Relaxed surfaces of RhPd2As6 (P21/c)

Miller indices refer to the conventional cell with roughly a = 17.7 Å, b = 6.1 Å, c = 6.2 Å, beta = 88.5°. A slab's termination, or an adsorbate's site, needn't be the most stable one. Unless it was free, the lattice is the bulk crystal's, which may come from another functional.

A (100) slab (24 As, 8 Pd and 4 Rh atoms), relaxed in RPBE:
36
Lattice="6.1682 0 0 0 6.2708 0 0 0 30.4034" pbc="T T F"
As 0.78 0.001 7.345
As 2.304 3.137 7.345
Pd 0.049 2.273 8.031
Pd 3.035 5.408 8.031
As 3.827 1.515 8.352
As 5.425 4.65 8.352
As 0.793 1.924 10.333
As 2.291 5.06 10.333
Pd 3.106 1.126 10.862
Pd 6.147 4.262 10.862
As 5.423 0.334 11.485
As 3.83 3.47 11.485
As 2.284 1.065 13.302
As 0.8 4.201 13.302
Rh 6.165 0.27 13.912
Rh 3.087 3.406 13.912
As 5.371 2.563 14.303
As 3.881 5.698 14.303
As 2.287 2.554 16.101
As 0.797 5.689 16.101
Rh 0.003 1.711 16.491
Rh 3.081 4.846 16.491
As 3.884 0.916 17.101
As 5.368 4.051 17.101
As 0.746 1.647 18.918
As 2.339 4.782 18.918
Pd 3.063 0.855 19.542
Pd 0.022 3.99 19.542
As 5.375 0.057 20.071
As 3.877 3.192 20.071
As 2.341 0.467 22.051
As 0.743 3.602 22.051
Pd 3.133 2.844 22.373
Pd 6.119 5.979 22.373
As 5.388 1.98 23.058
As 3.864 5.115 23.058

A (100) slab with H added as an adsorbate (24 As, 1 H, 8 Pd and 4 Rh atoms), relaxed in RPBE with the first 28 atoms held:
37
Lattice="6.1682 0 0 0 6.2708 0 0 0 30.4034" pbc="T T F"
As 0.78 0.001 6.095
As 2.304 3.137 6.095
Pd 0.049 2.273 6.781
Pd 3.035 5.408 6.781
As 3.827 1.515 7.102
As 5.425 4.65 7.102
As 0.793 1.924 9.083
As 2.291 5.06 9.083
Pd 3.106 1.126 9.612
Pd 6.147 4.262 9.612
As 5.423 0.334 10.235
As 3.83 3.47 10.235
As 2.284 1.065 12.052
As 0.8 4.201 12.052
Rh 6.165 0.27 12.662
Rh 3.087 3.406 12.662
As 5.371 2.563 13.053
As 3.881 5.698 13.053
As 2.287 2.554 14.851
As 0.797 5.689 14.851
Rh 0.003 1.711 15.241
Rh 3.081 4.846 15.241
As 3.884 0.916 15.851
As 5.368 4.051 15.851
As 0.746 1.647 17.668
As 2.339 4.782 17.668
Pd 3.063 0.855 18.292
Pd 0.022 3.99 18.292
As 5.39 0.077 18.824
As 3.871 3.183 18.837
As 2.26 0.836 20.759
As 0.718 3.908 20.853
Pd 6.106 0.054 21.208
Pd 3.089 3.144 21.227
As 3.832 5.459 21.755
As 5.353 2.313 21.926
H 3.554 5.675 23.254

A (100) slab with H added as an adsorbate (24 As, 1 H, 8 Pd and 4 Rh atoms), relaxed in RPBE with the first 28 atoms held:
37
Lattice="6.1682 0 0 0 6.2708 0 0 0 30.4034" pbc="T T F"
As 0.78 0.001 6.095
As 2.304 3.137 6.095
Pd 0.049 2.273 6.781
Pd 3.035 5.408 6.781
As 3.827 1.515 7.102
As 5.425 4.65 7.102
As 0.793 1.924 9.083
As 2.291 5.06 9.083
Pd 3.106 1.126 9.612
Pd 6.147 4.262 9.612
As 5.423 0.334 10.235
As 3.83 3.47 10.235
As 2.284 1.065 12.052
As 0.8 4.201 12.052
Rh 6.165 0.27 12.662
Rh 3.087 3.406 12.662
As 5.371 2.563 13.053
As 3.881 5.698 13.053
As 2.287 2.554 14.851
As 0.797 5.689 14.851
Rh 0.003 1.711 15.241
Rh 3.081 4.846 15.241
As 3.884 0.916 15.851
As 5.368 4.051 15.851
As 0.746 1.647 17.668
As 2.339 4.782 17.668
Pd 3.063 0.855 18.292
Pd 0.022 3.99 18.292
As 5.377 0.065 18.841
As 3.882 3.195 18.79
As 2.302 0.273 20.821
As 0.743 3.613 20.762
Pd 3.144 2.824 21.113
Pd 6.065 5.956 21.187
As 5.416 2.007 21.822
H 2.499 1.43 22.034
As 3.897 5.029 21.964

A (100) slab (24 As, 8 Pd and 4 Rh atoms), relaxed in RPBE with the first 28 atoms held:
36
Lattice="6.1682 0 0 0 6.2708 0 0 0 30.4034" pbc="T T F"
As 0.78 0.001 6.095
As 2.304 3.137 6.095
Pd 0.049 2.273 6.781
Pd 3.035 5.408 6.781
As 3.827 1.515 7.102
As 5.425 4.65 7.102
As 0.793 1.924 9.083
As 2.291 5.06 9.083
Pd 3.106 1.126 9.612
Pd 6.147 4.262 9.612
As 5.423 0.334 10.235
As 3.83 3.47 10.235
As 2.284 1.065 12.052
As 0.8 4.201 12.052
Rh 6.165 0.27 12.662
Rh 3.087 3.406 12.662
As 5.371 2.563 13.053
As 3.881 5.698 13.053
As 2.287 2.554 14.851
As 0.797 5.689 14.851
Rh 0.003 1.711 15.241
Rh 3.081 4.846 15.241
As 3.884 0.916 15.851
As 5.368 4.051 15.851
As 0.746 1.647 17.668
As 2.339 4.782 17.668
Pd 3.063 0.855 18.292
Pd 0.022 3.99 18.292
As 5.372 0.055 18.806
As 3.88 3.191 18.807
As 2.345 0.332 20.795
As 0.747 3.467 20.791
Pd 3.131 2.703 21.081
Pd 6.127 5.837 21.077
As 5.383 1.838 21.772
As 3.876 4.974 21.777
